Relaxed structures: Fm-3m LiBr(100) on Fm-3m MgSe(100)

5 cells of LiBr(100) on 5 of MgSe(100), with [03-1] along [01-3]; the film is strained by +0.2% and +0.2% in the plane and +0.1% along its normal. The learned potential PET-MAD placed the film on the substrate, for up to three pairs of terminations. DFT then relaxed up to 6 Å on each side of the interface, with the rest of the substrate held and the rest of the film rigid, and the same atoms of each slab alone.

The interface (35 Br, 35 Li, 35 Mg and 35 Se atoms), relaxed in r2SCAN+rVV10:
140
Lattice="3.8544 7.7089 0 -7.7089 3.8544 0 0 0 50.4" pbc="T T F"
Se -1.921 1.92 7.079
Se -5.775 5.774 7.079
Se -1.921 5.774 7.079
Se 1.933 5.774 7.079
Se -1.921 9.629 7.079
Mg -3.849 3.851 7.292
Mg 0.005 3.851 7.292
Mg -3.849 7.705 7.292
Mg 0.005 7.705 7.292
Mg -3.849 11.56 7.292
Mg -1.926 1.928 9.816
Mg -5.781 5.783 9.816
Mg -1.926 5.783 9.816
Mg 1.928 5.783 9.816
Mg -1.926 9.637 9.816
Se -3.856 3.852 9.923
Se -0.002 3.852 9.923
Se -3.856 7.706 9.923
Se -0.002 7.706 9.923
Se 3.853 7.706 9.923
Mg 0 0 12.61
Se -1.927 1.927 12.61
Mg -3.854 3.854 12.61
Mg 0 3.854 12.61
Se -5.782 5.782 12.61
Se -1.927 5.782 12.61
Se 1.927 5.782 12.61
Mg -3.854 7.709 12.61
Mg 0 7.709 12.61
Se -1.927 9.636 12.61
Se 0 0 15.336
Mg -1.927 1.927 15.336
Se -3.854 3.854 15.336
Se 0 3.854 15.336
Mg -5.782 5.782 15.336
Mg -1.927 5.782 15.336
Mg 1.927 5.782 15.336
Se -3.854 7.709 15.336
Se 0 7.709 15.336
Mg -1.927 9.636 15.336
Mg 0 0 18.061
Se -1.927 1.927 18.061
Mg -3.854 3.854 18.061
Mg 0 3.854 18.061
Se -5.782 5.782 18.061
Se -1.927 5.782 18.061
Se 1.927 5.782 18.061
Mg -3.854 7.709 18.061
Mg 0 7.709 18.061
Se -1.927 9.636 18.061
Se -0.005 0.004 20.785
Mg -1.921 1.915 20.84
Se -3.839 3.869 20.759
Se -0.014 3.875 20.76
Mg -5.8 5.774 20.839
Mg -1.931 5.788 20.819
Mg 1.945 5.794 20.841
Se -3.847 7.697 20.759
Se -0.017 7.7 20.76
Mg -1.94 9.66 20.84
Mg -3.846 3.853 23.368
Mg 0.003 3.874 23.361
Mg -3.866 7.704 23.368
Mg -0.015 7.722 23.363
Mg -0.006 0.012 23.534
Se -1.943 1.928 23.562
Se -5.792 5.794 23.551
Se 1.933 5.774 23.566
Se -1.923 9.652 23.553
Se -1.932 5.794 23.723
Br -0.071 0.102 26.648
Li -2.006 5.892 26.798
Br -2.451 3.232 27.024
Br 0.647 5.484 27.045
Br -4.683 6.34 27.038
Br -1.594 8.56 27.059
Li -4.396 9.008 27.141
Li 0.364 2.8 27.167
Li -5.128 3.522 27.151
Li 1.078 8.281 27.159
Br 0.29 2.78 29.743
Li -2.418 3.257 29.678
Br -5.144 3.595 29.743
Li 0.632 5.52 29.682
Li -4.668 6.302 29.678
Br 1.107 8.222 29.745
Li -1.635 8.559 29.685
Br -4.338 9.032 29.745
Li -0.091 0.12 29.822
Br -2.022 5.901 29.785
Br -0.097 0.128 32.461
Li 0.288 2.827 32.461
Br -2.41 3.212 32.461
Li -5.108 3.597 32.461
Br 0.673 5.525 32.461
Li -2.025 5.91 32.461
Br -4.723 6.295 32.461
Li 1.059 8.223 32.461
Br -1.639 8.608 32.461
Li -4.337 8.994 32.461
Li -0.097 0.128 35.185
Br 0.288 2.827 35.185
Li -2.41 3.212 35.185
Br -5.108 3.597 35.185
Li 0.673 5.525 35.185
Br -2.025 5.91 35.185
Li -4.723 6.295 35.185
Br 1.059 8.223 35.185
Li -1.639 8.608 35.185
Br -4.337 8.994 35.185
Br -0.097 0.128 37.909
Li 0.288 2.827 37.909
Br -2.41 3.212 37.909
Li -5.108 3.597 37.909
Br 0.673 5.525 37.909
Li -2.025 5.91 37.909
Br -4.723 6.295 37.909
Li 1.059 8.223 37.909
Br -1.639 8.608 37.909
Li -4.337 8.994 37.909
Br 0.29 2.824 40.589
Br -5.106 3.595 40.589
Br -2.023 5.907 40.589
Br 1.061 8.22 40.589
Br -4.335 8.991 40.589
Li -0.084 0.135 40.671
Li -2.397 3.219 40.671
Li 0.687 5.531 40.671
Li -4.709 6.302 40.671
Li -1.626 8.615 40.671
Li 0.289 2.83 43.15
Li -5.107 3.6 43.15
Li -2.024 5.913 43.15
Li 1.06 8.226 43.15
Li -4.336 8.997 43.15
Br -0.097 0.127 43.382
Br -2.409 3.21 43.382
Br 0.674 5.523 43.382
Br -4.722 6.294 43.382
Br -1.638 8.606 43.382

The strained slab of Fm-3m LiBr(100) alone (35 Br and 35 Li atoms), relaxed in r2SCAN+rVV10:
70
Lattice="3.8544 7.7089 0 -7.7089 3.8544 0 0 0 30.24" pbc="T T F"
Br -0.103 0.133 6.923
Br -2.416 3.217 6.923
Br 0.668 5.529 6.923
Br -4.729 6.3 6.923
Br -1.645 8.613 6.923
Li 0.281 2.833 7.156
Li -5.115 3.604 7.156
Li -2.032 5.917 7.156
Li 1.052 8.229 7.156
Li -4.344 9 7.156
Li -0.104 0.136 9.634
Li -2.416 3.219 9.634
Li 0.667 5.532 9.634
Li -4.729 6.303 9.634
Li -1.645 8.615 9.634
Br 0.282 2.832 9.717
Br -5.115 3.603 9.717
Br -2.031 5.915 9.717
Br 1.053 8.228 9.717
Br -4.344 8.999 9.717
Br -0.105 0.135 12.396
Li 0.28 2.833 12.396
Br -2.418 3.219 12.396
Li -5.116 3.604 12.396
Br 0.666 5.531 12.396
Li -2.032 5.917 12.396
Br -4.73 6.302 12.396
Li 1.051 8.229 12.396
Br -1.647 8.615 12.396
Li -4.345 9 12.396
Li -0.105 0.135 15.12
Br 0.28 2.833 15.12
Li -2.418 3.219 15.12
Br -5.116 3.604 15.12
Li 0.666 5.531 15.12
Br -2.032 5.917 15.12
Li -4.73 6.302 15.12
Br 1.051 8.229 15.12
Li -1.647 8.615 15.12
Br -4.345 9 15.12
Br -0.105 0.135 17.843
Li 0.28 2.833 17.843
Br -2.418 3.219 17.843
Li -5.116 3.604 17.843
Br 0.666 5.531 17.843
Li -2.032 5.917 17.843
Br -4.73 6.302 17.843
Li 1.051 8.229 17.843
Br -1.647 8.615 17.843
Li -4.345 9 17.843
Br 0.282 2.83 20.523
Br -5.114 3.601 20.523
Br -2.031 5.914 20.523
Br 1.053 8.227 20.523
Br -4.343 8.998 20.523
Li -0.092 0.142 20.606
Li -2.404 3.225 20.606
Li 0.679 5.538 20.606
Li -4.717 6.309 20.606
Li -1.634 8.622 20.606
Li 0.281 2.836 23.084
Li -5.115 3.607 23.084
Li -2.031 5.92 23.084
Li 1.052 8.233 23.084
Li -4.344 9.003 23.084
Br -0.104 0.133 23.317
Br -2.417 3.217 23.317
Br 0.666 5.529 23.317
Br -4.73 6.3 23.317
Br -1.646 8.613 23.317
